Relaxed crystal structures

YScGe (Pnma), relaxed in r2SCAN:
{"group": "Pnma", "cell": {"a": 7.518, "b": 4.236, "c": 8.727}, "sites": [["Y", "4c", 0.0343, 0.25, 0.6683], ["Sc", "4c", 0.1365, 0.25, 0.0575], ["Ge", "4c", 0.2592, 0.25, 0.3659]]}

ScZrGe (Pnma), relaxed in r2SCAN:
{"group": "Pnma", "cell": {"a": 7.221, "b": 3.95, "c": 8.857}, "sites": [["Sc", "4c", 0.0377, 0.25, 0.6727], ["Zr", "4c", 0.138, 0.25, 0.0575], ["Ge", "4c", 0.2506, 0.25, 0.3577]]}

GdScGe (Pnma), relaxed in r2SCAN:
{"group": "Pnma", "cell": {"a": 7.573, "b": 4.261, "c": 8.735}, "sites": [["Gd", "4c", 0.0321, 0.25, 0.6677], ["Sc", "4c", 0.1374, 0.25, 0.0599], ["Ge", "4c", 0.265, 0.25, 0.3672]]}

GdLuGe (Pnma), relaxed in r2SCAN:
{"group": "Pnma", "cell": {"a": 7.748, "b": 4.341, "c": 8.916}, "sites": [["Gd", "4c", 0.0299, 0.25, 0.6658], ["Lu", "4c", 0.1403, 0.25, 0.063], ["Ge", "4c", 0.2628, 0.25, 0.3676]]}
